Relaxed structures from a DFT study of interstitial O in a stack of monoclinic ZrO2(010) between TiN(001) electrodes with 5.5 more O per nm²

They can include metastable forms and reference structures, such as a clean host or a free molecule. Learned potentials proposed many of the starting structures, and made any amorphous part.

A periodic cell (N60O125Ti60Zr56), relaxed in r2SCAN:
301
Lattice="10.6607 0 0 3.6445 10.1684 0 0.5174 -0.2549 30.6042" pbc="T T T"
Ti 9.855 6.663 0.035
N 4.83 1.307 0.122
N 11.234 2.247 0.092
N 7.209 3.023 0.127
N 11.947 6.398 0.107
N 6.11 9.84 0.081
N 8.924 0.414 0.172
N 3.046 3.886 0.162
N 9.555 4.693 0.219
N 5.394 5.621 0.165
N 7.829 7.235 0.201
N 3.67 8.136 0.168
N 10.214 8.933 0.199
Ti 11.318 2.141 2.073
N 5.109 3.457 2.134
N 11.643 4.281 2.129
N 8.139 9.377 2.133
N 0.353 0.08 2.189
Ti 8.968 0.49 2.163
N 6.873 0.906 2.165
Ti 4.79 1.335 2.155
N 2.719 1.756 2.158
N 9.252 2.582 2.177
Ti 7.178 3.009 2.182
Ti 3.042 3.827 2.188
Ti 9.55 4.661 2.213
N 7.485 5.135 2.18
Ti 5.418 5.579 2.227
N 3.354 6.017 2.159
Ti 11.959 6.424 2.204
N 9.891 6.812 2.184
Ti 7.821 7.246 2.242
N 5.751 7.711 2.164
Ti 3.676 8.172 2.192
N 12.266 8.534 2.164
Ti 10.22 8.977 2.232
Ti 6.039 9.876 2.153
Ti 11.654 4.294 4.223
Ti 0.334 0.076 4.328
N 8.936 0.491 4.326
Ti 6.878 0.906 4.314
N 4.799 1.324 4.275
Ti 2.727 1.752 4.294
N 11.328 2.175 4.318
Ti 9.273 2.595 4.324
N 7.186 3.021 4.285
Ti 5.095 3.438 4.278
N 3.038 3.874 4.294
N 9.569 4.704 4.326
Ti 7.488 5.132 4.29
N 5.415 5.581 4.301
Ti 3.341 6.003 4.284
N 11.953 6.41 4.305
Ti 9.889 6.811 4.31
N 7.809 7.259 4.32
Ti 5.735 7.707 4.286
N 3.675 8.125 4.318
Ti 12.267 8.531 4.314
N 10.197 8.949 4.312
Ti 8.126 9.388 4.252
N 6.054 9.811 4.281
O 11.664 4.345 6.248
Ti 4.785 1.284 6.375
N 2.755 1.739 6.378
N 9.216 2.605 6.369
Ti 7.161 3.006 6.376
N 5.111 3.442 6.42
Ti 3.108 3.852 6.407
Ti 9.448 4.706 6.444
N 7.478 5.146 6.413
Ti 5.434 5.597 6.389
Ti 7.794 7.289 6.388
N 5.735 7.688 6.448
Ti 3.687 8.118 6.411
Ti 10.163 8.97 6.4
N 8.126 9.366 6.385
Ti 6.067 9.782 6.412
N 0.342 0.052 6.463
Ti 8.951 0.516 6.452
N 6.876 0.894 6.454
Ti 11.362 2.114 6.516
N 3.34 5.993 6.457
Ti 11.969 6.468 6.453
N 9.875 6.806 6.467
N 12.26 8.552 6.469
N 10.934 2.877 8.249
N 4.878 1.324 8.389
N 3.147 3.797 8.393
N 5.404 5.559 8.401
N 11.936 6.55 8.382
N 6.056 9.722 8.416
N 1.054 1.791 8.537
N 7.154 3.029 8.483
N 9.314 4.77 8.467
N 7.828 7.252 8.509
N 10.16 8.941 8.462
N 8.949 0.559 8.601
Ti 5.148 3.466 8.577
Ti 9.917 6.665 8.65
N 3.657 8.077 8.592
Ti 6.848 0.893 8.667
Ti 12.201 8.521 8.674
Ti 7.386 5.221 8.797
Ti 5.733 7.722 8.811
Ti 0.3 -0.037 8.893
Ti 3.357 6.049 8.895
Ti 3.013 1.436 8.979
Ti 9.053 2.788 9.023
Ti 8.264 9.134 9.1
Ti 12.153 3.82 9.472
O 3.687 0.396 10.366
O 2.184 5.297 10.396
O 5.077 3.389 10.527
O 10.153 6.229 10.526
O 6.142 8.151 10.536
O 6.763 0.813 10.61
O 7.42 5.098 10.611
O 4.417 6.157 10.607
O 11.981 8.6 10.579
O 10.728 0.441 10.701
O 2.442 2.631 10.654
O 10.667 3.517 10.669
O 8.933 8.587 10.779
O 8.466 2.564 10.928
Zr 8.749 0.282 11.512
Zr 3.636 4.509 11.633
Zr 9.127 4.658 11.601
Zr 6.421 2.526 11.867
Zr 10.629 7.582 11.983
Zr 7.912 9.799 12.044
Zr 11.534 2.176 12.085
Zr 5.291 7.265 12.146
O 4.919 1.321 12.865
O 9.131 6.278 12.877
O 10.034 1.133 13.005
O 3.727 6.103 12.985
O 2.196 0.972 13.143
O 2.291 3.595 13.087
O 5.02 3.727 13.133
O 7.681 3.726 13.125
O 12.084 8.896 13.053
O 7.482 1.133 13.161
O 10.34 3.651 13.189
O 4.191 8.621 13.174
O 6.782 8.619 13.2
O 11.689 6.341 13.309
O 9.446 8.817 13.256
O 6.428 6.192 13.413
Zr 13.336 7.441 14.111
Zr 3.609 2.315 14.18
Zr 8.918 2.369 14.232
Zr 8.071 7.31 14.261
Zr 11.594 4.667 14.615
Zr 5.376 9.636 14.614
Zr 6.244 4.574 14.651
Zr 10.765 9.725 14.654
O 3.458 0.595 15.313
O 8.737 0.673 15.425
O 2.554 5.748 15.387
O 7.909 5.676 15.442
O 2.155 3.223 15.695
O 4.803 3.22 15.678
O 7.479 3.193 15.747
O 10.161 3.259 15.714
O 3.927 8.32 15.695
O 9.281 8.307 15.735
O 11.935 8.334 15.703
O 6.595 8.302 15.759
O 0.788 0.654 15.982
O 6.087 0.659 16.004
O 10.582 5.74 16.024
O 5.261 5.704 16.055
Zr 3.561 4.631 16.773
Zr 8.925 4.601 16.838
Zr 8.045 9.692 16.791
Zr 13.395 9.702 16.787
Zr 6.197 2.324 17.244
Zr 11.548 2.334 17.216
Zr 5.34 7.408 17.24
Zr 10.682 7.424 17.233
O 4.484 1.242 17.935
O 9.844 1.249 17.948
O 3.63 6.329 17.946
O 8.988 6.327 17.965
O 2.308 3.715 18.259
O 4.975 3.717 18.334
O 7.644 3.708 18.296
O 10.318 3.719 18.344
O 4.124 8.811 18.339
O 6.791 8.796 18.282
O 9.454 8.812 18.345
O 12.123 8.8 18.258
O 1.828 1.235 18.652
O 7.152 1.235 18.667
O 6.296 6.322 18.682
O 11.63 6.328 18.678
Zr 3.532 2.327 19.387
Zr 8.876 2.315 19.398
Zr 8.014 7.408 19.402
Zr 13.347 7.414 19.396
Zr 6.245 4.607 19.84
Zr 11.576 4.616 19.835
Zr 5.393 9.695 19.836
Zr 10.719 9.691 19.838
O 3.471 0.603 20.534
O 8.797 0.602 20.539
O 2.642 5.684 20.534
O 7.967 5.681 20.54
O 2.141 3.217 20.932
O 4.806 3.211 20.873
O 10.128 3.218 20.873
O 3.957 8.296 20.878
O 6.615 8.297 20.941
O 9.283 8.294 20.881
O 11.948 8.296 20.929
O 7.473 3.217 20.965
O 0.781 0.616 21.256
O 6.137 0.597 21.282
O 5.308 5.678 21.297
O 10.626 5.682 21.289
Zr 3.583 4.597 22
Zr 8.909 4.596 22.016
Zr 8.048 9.68 22
Zr 13.392 9.689 21.994
Zr 6.198 2.33 22.436
Zr 11.518 2.344 22.426
Zr 5.351 7.397 22.448
Zr 10.671 7.406 22.425
O 4.499 1.22 23.142
O 3.628 6.31 23.149
O 8.947 6.324 23.148
O 9.814 1.229 23.184
O 2.309 3.725 23.482
O 4.985 3.705 23.544
O 7.66 3.714 23.539
O 10.315 3.726 23.527
O 4.095 8.78 23.515
O 6.77 8.773 23.478
O 9.434 8.787 23.525
O 12.098 8.798 23.459
O 1.833 1.229 23.788
O 7.167 1.265 23.866
O 6.273 6.298 23.917
O 11.636 6.312 23.862
Zr 3.523 2.309 24.573
Zr 8.895 2.334 24.639
Zr 7.973 7.37 24.604
Zr 13.306 7.373 24.581
Zr 5.31 9.733 25.007
Zr 10.677 9.72 24.966
Zr 6.276 4.566 25.097
Zr 11.602 4.627 25.072
O 3.329 0.619 25.725
O 7.915 5.725 25.828
O 8.635 0.704 25.872
O 2.614 5.688 25.867
O 10.216 3.288 26.043
O 3.84 8.307 26.035
O 4.831 3.131 26.067
O 2.187 3.17 26.119
O 9.199 8.296 26.077
O 11.884 8.387 26.073
O 6.488 8.345 26.17
O 5.87 0.549 26.317
O 11.237 0.68 26.289
O 7.524 3.24 26.291
O 5.19 5.604 26.447
O 10.566 5.851 26.383
Zr 7.89 9.661 27.195
Zr 13.309 9.677 27.228
Zr 3.604 4.412 27.272
Zr 9.08 4.683 27.264
Zr 6.215 2.12 27.54
Zr 5.115 7.335 27.5
Zr 11.558 2.26 27.622
Zr 10.583 7.647 27.577
O 4.426 1.146 28.356
O 4.203 8.926 28.444
O 2.081 0.807 28.645
O 10.014 3.306 28.558
O 2.048 3.789 28.608
O 3.887 5.996 28.642
O 12.259 8.379 28.618
O 9.137 8.792 28.65
O 7.434 0.943 28.659
O 10.207 0.978 28.677
O 5.274 3.521 28.677
O 7.755 4.827 28.746
O 10.121 6.16 28.788
O 6.573 7.603 28.768
Ti 0.756 -0.122 29.942
Ti 3.35 1.235 30.03
Ti 9.78 2.388 30.225
Ti 7.378 0.751 30.455
Ti 12.281 4.024 30.527
Ti 7.95 4.884 30.506
Ti 3.881 5.891 30.541
Ti 12.673 8.288 30.529
Ti 5.506 3.332 30.553
Ti 6.341 7.448 30.584
Ti 8.793 9.013 30.563

A periodic cell (N60O125Ti60Zr56), relaxed in r2SCAN:
301
Lattice="10.6607 0 0 3.6445 10.1684 0 0.5174 -0.2549 30.6042" pbc="T T T"
Ti 9.87 6.659 0.04
Ti 5.835 7.684 -0.003
N 4.851 1.296 0.13
N 11.247 2.248 0.102
N 11.96 6.402 0.125
N 6.125 9.829 0.093
N 8.946 0.41 0.181
N 7.226 3.026 0.151
N 3.065 3.853 0.163
N 9.579 4.688 0.238
N 5.406 5.612 0.187
N 7.845 7.222 0.221
N 3.69 8.109 0.187
N 10.231 8.935 0.204
Ti 11.335 2.105 2.091
N 5.144 3.438 2.142
N 8.154 9.368 2.144
Ti 6.069 9.85 2.147
N 0.37 0.062 2.206
Ti 8.977 0.499 2.172
N 6.896 0.91 2.175
Ti 4.82 1.321 2.172
N 2.742 1.716 2.162
N 9.271 2.579 2.199
Ti 7.224 3.003 2.202
Ti 3.063 3.8 2.177
N 11.663 4.272 2.154
Ti 9.569 4.673 2.246
N 7.501 5.129 2.219
N 3.37 5.999 2.209
Ti 11.986 6.434 2.206
N 9.891 6.815 2.192
N 5.767 7.701 2.191
Ti 3.696 8.182 2.212
N 12.285 8.551 2.164
Ti 10.224 8.972 2.243
Ti 5.43 5.551 2.259
Ti 7.822 7.244 2.259
N 3.185 3.646 4.165
Ti 11.639 4.164 4.181
N 11.863 6.66 4.17
N 8.964 0.499 4.344
Ti 6.9 0.906 4.334
N 4.826 1.307 4.298
Ti 2.76 1.698 4.306
N 11.354 2.165 4.32
N 7.215 3.02 4.325
Ti 5.157 3.436 4.316
N 5.413 5.575 4.345
Ti 3.326 5.992 4.323
Ti 9.892 6.837 4.326
N 7.826 7.247 4.35
Ti 5.756 7.691 4.321
N 3.687 8.104 4.35
Ti 12.296 8.592 4.334
N 10.207 8.967 4.33
Ti 8.136 9.367 4.277
N 6.07 9.789 4.308
Ti 0.367 0.095 4.367
Ti 9.274 2.579 4.35
N 9.634 4.697 4.374
Ti 7.545 5.127 4.352
O 2.057 5.07 5.426
Ti 4.837 1.277 6.413
N 2.755 1.718 6.428
Ti 7.231 3.014 6.433
Ti 7.832 7.278 6.444
Ti 10.178 8.981 6.427
N 8.139 9.367 6.43
N 0.349 0.043 6.523
Ti 8.94 0.524 6.479
N 6.894 0.909 6.48
N 9.279 2.575 6.517
N 5.13 3.44 6.456
Ti 3.029 3.783 6.492
Ti 9.605 4.648 6.544
N 7.511 5.14 6.467
Ti 5.424 5.598 6.477
Ti 11.965 6.468 6.527
N 9.907 6.807 6.5
N 5.77 7.701 6.484
Ti 3.707 8.118 6.483
N 12.277 8.558 6.485
Ti 6.109 9.791 6.479
Ti 11.333 2.15 6.599
N 3.489 6.146 6.773
N 11.557 4.089 7.037
N 4.879 1.322 8.414
N 3.184 3.645 8.433
N 11.931 6.648 8.443
N 6.032 9.766 8.444
N 11.452 1.988 8.547
N 7.216 3.008 8.537
N 9.427 4.734 8.537
N 5.48 5.528 8.457
N 7.849 7.265 8.533
N 10.168 8.977 8.48
N 8.922 0.555 8.625
Ti 5.165 3.431 8.593
Ti 6.864 0.932 8.725
Ti 9.906 6.707 8.707
N 3.671 8.153 8.654
Ti 12.2 8.565 8.735
Ti 0.317 0.071 8.838
Ti 7.439 5.158 8.793
Ti 3.359 6.129 8.874
Ti 5.767 7.744 8.862
Ti 2.931 1.551 9.006
Ti 11.909 3.918 9.01
Ti 9.211 2.673 9.063
Ti 8.261 9.214 9.098
O 2.162 5.179 10.231
O 3.697 0.429 10.341
O 5.063 3.379 10.538
O 10.612 3.503 10.477
O 10.159 6.251 10.548
O 6.758 0.824 10.62
O 2.379 2.567 10.599
O 7.419 5.063 10.614
O 4.378 6.174 10.587
O 6.152 8.166 10.577
O 11.972 8.616 10.611
O 10.722 0.478 10.689
O 8.918 8.625 10.773
O 8.5 2.52 10.968
Zr 8.762 0.296 11.547
Zr 3.535 4.478 11.526
Zr 9.132 4.647 11.567
Zr 6.4 2.536 11.885
Zr 11.539 2.179 11.979
Zr 10.588 7.607 12.011
Zr 7.849 9.807 12.034
Zr 5.248 7.233 12.15
O 4.906 1.314 12.853
O 3.651 6.09 12.929
O 9.091 6.285 12.857
O 10.05 1.122 13.013
O 2.273 3.591 13.042
O 2.186 0.965 13.099
O 4.994 3.726 13.126
O 7.673 3.725 13.126
O 10.344 3.654 13.108
O 12.054 8.896 13.074
O 7.471 1.133 13.17
O 4.16 8.606 13.164
O 6.745 8.606 13.203
O 11.645 6.346 13.311
O 9.402 8.832 13.263
O 6.388 6.183 13.421
Zr 3.591 2.323 14.146
Zr 13.314 7.425 14.098
Zr 8.923 2.36 14.205
Zr 8.039 7.307 14.253
Zr 6.225 4.555 14.64
Zr 11.576 4.656 14.585
Zr 5.352 9.643 14.588
Zr 10.743 9.725 14.658
O 3.44 0.596 15.289
O 8.721 0.673 15.421
O 2.535 5.735 15.368
O 7.888 5.674 15.437
O 2.139 3.218 15.673
O 4.787 3.21 15.672
O 7.47 3.185 15.745
O 10.154 3.262 15.676
O 3.906 8.316 15.684
O 9.257 8.301 15.734
O 11.913 8.332 15.707
O 6.569 8.309 15.754
O 0.773 0.65 15.975
O 6.068 0.656 16.008
O 5.243 5.696 16.049
O 10.571 5.731 16.013
Zr 3.545 4.626 16.756
Zr 8.911 4.597 16.82
Zr 8.02 9.695 16.774
Zr 13.378 9.697 16.775
Zr 6.184 2.324 17.236
Zr 11.538 2.328 17.201
Zr 5.322 7.404 17.226
Zr 10.664 7.417 17.223
O 4.466 1.241 17.928
O 9.831 1.249 17.936
O 3.61 6.326 17.933
O 8.971 6.319 17.957
O 2.296 3.71 18.248
O 4.963 3.715 18.331
O 7.633 3.708 18.293
O 10.308 3.714 18.329
O 4.111 8.807 18.334
O 6.777 8.794 18.278
O 9.44 8.807 18.342
O 12.109 8.797 18.257
O 1.814 1.234 18.648
O 7.138 1.234 18.666
O 6.28 6.323 18.679
O 11.614 6.326 18.676
Zr 3.523 2.325 19.379
Zr 8.867 2.312 19.386
Zr 8.003 7.406 19.391
Zr 13.336 7.41 19.386
Zr 6.237 4.605 19.831
Zr 11.567 4.611 19.823
Zr 5.385 9.69 19.826
Zr 10.71 9.686 19.828
O 3.464 0.6 20.529
O 8.792 0.599 20.532
O 2.636 5.679 20.526
O 7.961 5.679 20.536
O 2.133 3.215 20.929
O 4.799 3.208 20.871
O 10.121 3.215 20.866
O 3.95 8.292 20.874
O 6.608 8.295 20.941
O 9.276 8.289 20.878
O 11.941 8.293 20.928
O 7.466 3.216 20.964
O 0.777 0.612 21.256
O 6.133 0.593 21.282
O 5.303 5.674 21.299
O 10.623 5.677 21.288
Zr 3.577 4.596 21.992
Zr 8.903 4.594 22.007
Zr 8.043 9.678 21.991
Zr 13.387 9.687 21.984
Zr 6.193 2.327 22.431
Zr 11.514 2.34 22.42
Zr 5.347 7.395 22.444
Zr 10.667 7.402 22.42
O 4.493 1.218 23.14
O 3.623 6.308 23.148
O 8.943 6.321 23.147
O 9.809 1.226 23.18
O 2.307 3.723 23.483
O 4.983 3.702 23.545
O 7.658 3.713 23.54
O 10.312 3.722 23.526
O 4.093 8.777 23.516
O 6.768 8.771 23.48
O 9.433 8.784 23.525
O 12.097 8.796 23.459
O 1.829 1.23 23.792
O 7.164 1.264 23.869
O 6.27 6.298 23.921
O 11.634 6.312 23.867
Zr 3.524 2.307 24.569
Zr 8.895 2.331 24.634
Zr 7.975 7.368 24.601
Zr 13.308 7.374 24.579
Zr 5.315 9.728 25.004
Zr 10.681 9.715 24.961
Zr 6.278 4.565 25.093
Zr 11.602 4.623 25.068
O 3.334 0.618 25.726
O 7.916 5.724 25.832
O 8.641 0.702 25.874
O 2.617 5.684 25.869
O 10.219 3.281 26.045
O 3.845 8.304 26.039
O 4.834 3.131 26.069
O 2.191 3.17 26.126
O 9.204 8.293 26.077
O 11.889 8.384 26.076
O 6.493 8.346 26.181
O 5.879 0.545 26.321
O 11.247 0.674 26.296
O 7.53 3.242 26.294
O 10.566 5.845 26.389
O 5.193 5.604 26.454
Zr 7.9 9.666 27.196
Zr 13.316 9.674 27.227
Zr 3.61 4.415 27.261
Zr 9.08 4.676 27.263
Zr 6.229 2.116 27.54
Zr 5.128 7.337 27.507
Zr 11.563 2.253 27.621
Zr 10.585 7.644 27.576
O 4.439 1.147 28.364
O 4.209 8.919 28.458
O 10.025 3.306 28.564
O 2.051 3.796 28.617
O 12.263 8.38 28.62
O 2.094 0.812 28.656
O 7.445 0.955 28.674
O 10.217 0.975 28.68
O 5.303 3.517 28.686
O 3.895 5.988 28.654
O 9.141 8.785 28.653
O 7.777 4.825 28.765
O 10.141 6.159 28.799
O 6.579 7.582 28.785
Ti 0.777 -0.112 29.942
Ti 3.379 1.236 30.046
Ti 9.788 2.392 30.231
Ti 7.389 0.741 30.471
Ti 12.287 4 30.506
Ti 7.971 4.881 30.523
Ti 3.904 5.886 30.54
Ti 12.683 8.299 30.525
Ti 5.539 3.32 30.554
Ti 8.804 9.009 30.57

A periodic cell (N60O125Ti60Zr56), relaxed in r2SCAN:
301
Lattice="10.6607 0 0 3.6445 10.1684 0 0.5174 -0.2549 30.6042" pbc="T T T"
Ti 9.861 6.667 0.041
N 4.845 1.31 0.14
N 11.239 2.257 0.078
N 11.952 6.4 0.121
N 6.128 9.829 0.088
N 8.934 0.432 0.19
N 7.226 3.022 0.156
N 3.049 3.888 0.174
N 9.549 4.705 0.223
N 5.402 5.615 0.183
N 7.837 7.237 0.212
N 3.673 8.128 0.183
N 10.227 8.941 0.216
Ti 11.339 2.088 2.088
N 11.651 4.286 2.145
N 8.152 9.378 2.148
N 0.367 0.043 2.181
Ti 8.976 0.485 2.195
N 6.883 0.911 2.196
Ti 4.802 1.334 2.174
N 2.757 1.741 2.155
N 9.261 2.582 2.243
Ti 7.182 3.012 2.222
N 5.119 3.457 2.164
Ti 3.068 3.814 2.2
Ti 9.549 4.637 2.196
N 7.474 5.143 2.201
Ti 5.404 5.585 2.242
N 3.36 6.014 2.183
Ti 11.968 6.446 2.217
N 9.898 6.837 2.191
N 5.755 7.704 2.177
Ti 3.691 8.168 2.196
N 12.276 8.537 2.187
Ti 10.222 9.008 2.249
Ti 6.071 9.847 2.163
Ti 7.824 7.254 2.257
N 11.444 1.982 4.114
Ti 11.701 4.326 4.158
N 9.45 4.886 4.174
Ti 0.34 0.055 4.349
N 4.815 1.332 4.307
Ti 2.737 1.725 4.303
N 7.221 3.022 4.342
Ti 5.086 3.453 4.332
N 3.022 3.864 4.348
Ti 7.49 5.128 4.327
N 5.423 5.574 4.337
Ti 3.351 6.004 4.314
Ti 9.893 6.835 4.316
N 7.815 7.268 4.342
Ti 5.744 7.695 4.309
N 3.677 8.117 4.345
Ti 12.269 8.51 4.35
N 10.213 8.958 4.338
Ti 8.146 9.391 4.282
N 6.071 9.795 4.303
N 8.955 0.508 4.364
Ti 6.904 0.917 4.359
Ti 9.33 2.617 4.368
N 11.95 6.388 4.358
O 10.617 3.522 5.475
Ti 4.789 1.267 6.421
N 2.748 1.738 6.428
Ti 7.807 7.286 6.427
Ti 10.169 8.97 6.436
N 8.131 9.375 6.427
Ti 6.067 9.773 6.449
N 0.347 0.069 6.519
Ti 8.956 0.514 6.507
N 6.871 0.897 6.492
Ti 7.222 3.021 6.456
N 5.147 3.438 6.465
N 7.51 5.144 6.458
Ti 5.426 5.622 6.452
N 3.372 6.009 6.518
N 9.887 6.809 6.503
N 5.74 7.694 6.477
Ti 3.688 8.106 6.464
N 12.267 8.574 6.493
Ti 11.394 2.144 6.582
Ti 3.045 3.896 6.551
Ti 9.578 4.716 6.579
Ti 11.981 6.405 6.573
N 9.137 2.508 6.821
N 11.846 4.37 7.102
N 4.862 1.326 8.419
N 5.435 5.574 8.429
N 6.035 9.765 8.44
N 11.502 2.015 8.518
N 3.23 3.699 8.492
N 9.397 4.783 8.519
N 11.928 6.674 8.476
N 7.825 7.283 8.527
N 10.157 8.966 8.484
N 7.171 3.033 8.573
Ti 5.181 3.416 8.601
N 3.675 8.109 8.61
N 8.919 0.506 8.676
Ti 6.844 0.901 8.735
Ti 9.896 6.755 8.73
Ti 12.207 8.574 8.743
Ti 0.324 0.095 8.844
Ti 7.419 5.194 8.805
Ti 5.75 7.764 8.834
Ti 9.168 2.686 8.908
Ti 3.377 6.09 8.938
Ti 2.927 1.552 9.009
Ti 11.961 3.949 9.052
Ti 8.227 9.221 9.102
O 2.148 5.201 10.282
O 3.665 0.428 10.355
O 10.602 3.496 10.456
O 10.149 6.248 10.545
O 6.736 0.806 10.626
O 2.388 2.592 10.606
O 5.08 3.38 10.557
O 7.412 5.099 10.614
O 4.36 6.149 10.598
O 6.111 8.15 10.56
O 11.972 8.612 10.619
O 10.758 0.484 10.681
O 8.893 8.619 10.768
O 8.471 2.513 10.993
Zr 8.761 0.316 11.522
Zr 3.547 4.444 11.557
Zr 9.129 4.614 11.551
Zr 6.413 2.528 11.89
Zr 11.532 2.184 11.971
Zr 10.594 7.595 12.019
Zr 7.852 9.812 12.043
Zr 5.252 7.229 12.158
O 4.909 1.311 12.869
O 3.659 6.085 12.934
O 9.097 6.268 12.856
O 10.049 1.117 13
O 2.186 0.963 13.102
O 2.271 3.583 13.052
O 10.345 3.649 13.101
O 4.988 3.723 13.137
O 7.671 3.724 13.137
O 12.058 8.887 13.075
O 7.473 1.121 13.174
O 4.165 8.601 13.164
O 6.749 8.598 13.196
O 11.65 6.338 13.312
O 9.405 8.823 13.258
O 6.391 6.176 13.424
Zr 13.314 7.423 14.099
Zr 3.589 2.313 14.159
Zr 8.925 2.351 14.201
Zr 8.047 7.292 14.246
Zr 6.227 4.547 14.647
Zr 11.576 4.651 14.588
Zr 5.354 9.639 14.588
Zr 10.748 9.718 14.655
O 3.441 0.587 15.293
O 8.726 0.667 15.42
O 2.534 5.729 15.369
O 7.888 5.668 15.442
O 2.14 3.212 15.677
O 4.788 3.203 15.68
O 7.471 3.177 15.748
O 10.155 3.256 15.672
O 3.908 8.311 15.684
O 9.26 8.292 15.731
O 11.917 8.325 15.709
O 6.57 8.303 15.752
O 0.775 0.644 15.975
O 6.071 0.647 16.01
O 10.57 5.725 16.014
O 5.242 5.691 16.052
Zr 3.545 4.622 16.759
Zr 8.912 4.59 16.82
Zr 8.024 9.684 16.775
Zr 13.379 9.691 16.776
Zr 6.184 2.315 17.238
Zr 11.538 2.322 17.203
Zr 5.324 7.4 17.225
Zr 10.664 7.411 17.223
O 4.466 1.232 17.929
O 9.831 1.243 17.936
O 3.611 6.322 17.934
O 8.972 6.312 17.958
O 2.297 3.704 18.25
O 4.964 3.708 18.334
O 7.634 3.701 18.294
O 10.309 3.708 18.328
O 4.112 8.802 18.334
O 6.778 8.787 18.278
O 9.441 8.8 18.342
O 12.11 8.791 18.258
O 1.814 1.228 18.649
O 7.138 1.227 18.669
O 6.281 6.316 18.68
O 11.615 6.32 18.676
Zr 3.524 2.319 19.379
Zr 8.867 2.306 19.387
Zr 8.004 7.399 19.391
Zr 13.337 7.405 19.386
Zr 6.237 4.598 19.831
Zr 11.567 4.605 19.823
Zr 5.386 9.685 19.827
Zr 10.711 9.68 19.829
O 3.465 0.595 20.529
O 8.792 0.593 20.533
O 2.636 5.674 20.526
O 7.96 5.673 20.537
O 2.133 3.209 20.93
O 4.799 3.202 20.873
O 10.122 3.21 20.866
O 3.95 8.287 20.874
O 6.608 8.289 20.94
O 9.276 8.284 20.879
O 11.941 8.288 20.929
O 7.466 3.21 20.965
O 0.778 0.606 21.257
O 6.134 0.587 21.284
O 5.303 5.668 21.299
O 10.622 5.672 21.289
Zr 3.577 4.59 21.992
Zr 8.903 4.589 22.007
Zr 8.043 9.673 21.991
Zr 13.386 9.682 21.986
Zr 6.192 2.322 22.431
Zr 11.514 2.335 22.42
Zr 5.346 7.389 22.443
Zr 10.666 7.398 22.42
O 4.492 1.213 23.14
O 3.622 6.303 23.147
O 8.942 6.316 23.146
O 9.808 1.221 23.181
O 2.307 3.718 23.483
O 4.982 3.697 23.547
O 7.658 3.708 23.54
O 10.312 3.717 23.526
O 4.093 8.772 23.516
O 6.767 8.767 23.479
O 9.431 8.779 23.527
O 12.095 8.791 23.46
O 1.829 1.225 23.793
O 7.161 1.26 23.871
O 6.269 6.293 23.921
O 11.632 6.307 23.866
Zr 3.523 2.303 24.57
Zr 8.894 2.326 24.634
Zr 7.974 7.365 24.6
Zr 13.306 7.368 24.576
Zr 5.314 9.724 25.003
Zr 10.678 9.713 24.964
Zr 6.277 4.559 25.092
Zr 11.602 4.618 25.068
O 3.335 0.612 25.727
O 7.918 5.718 25.829
O 8.64 0.696 25.873
O 2.617 5.68 25.867
O 10.217 3.279 26.044
O 3.843 8.299 26.037
O 4.832 3.126 26.072
O 2.189 3.164 26.125
O 9.201 8.288 26.081
O 11.888 8.38 26.076
O 6.491 8.34 26.176
O 5.88 0.54 26.33
O 11.246 0.67 26.296
O 7.526 3.236 26.296
O 10.569 5.84 26.391
O 5.196 5.599 26.454
Zr 7.896 9.657 27.197
Zr 13.314 9.667 27.224
Zr 3.609 4.413 27.266
Zr 9.078 4.674 27.258
Zr 6.218 2.118 27.546
Zr 5.122 7.332 27.503
Zr 11.566 2.249 27.622
Zr 10.586 7.642 27.577
O 4.434 1.136 28.369
O 4.205 8.917 28.455
O 10.024 3.301 28.56
O 2.053 3.795 28.611
O 12.258 8.384 28.627
O 2.089 0.799 28.651
O 7.443 0.963 28.678
O 10.21 0.969 28.678
O 5.281 3.512 28.694
O 3.894 5.991 28.652
O 9.146 8.789 28.659
O 7.766 4.816 28.756
O 10.13 6.163 28.797
O 6.577 7.591 28.776
Ti 0.761 -0.123 29.946
Ti 3.363 1.224 30.04
Ti 9.784 2.371 30.21
Ti 7.391 0.761 30.473
Ti 12.301 4.008 30.509
Ti 7.952 4.881 30.514
Ti 3.886 5.887 30.547
Ti 12.676 8.294 30.537
Ti 5.517 3.324 30.57
Ti 6.355 7.444 30.592
Ti 8.806 9.016 30.568
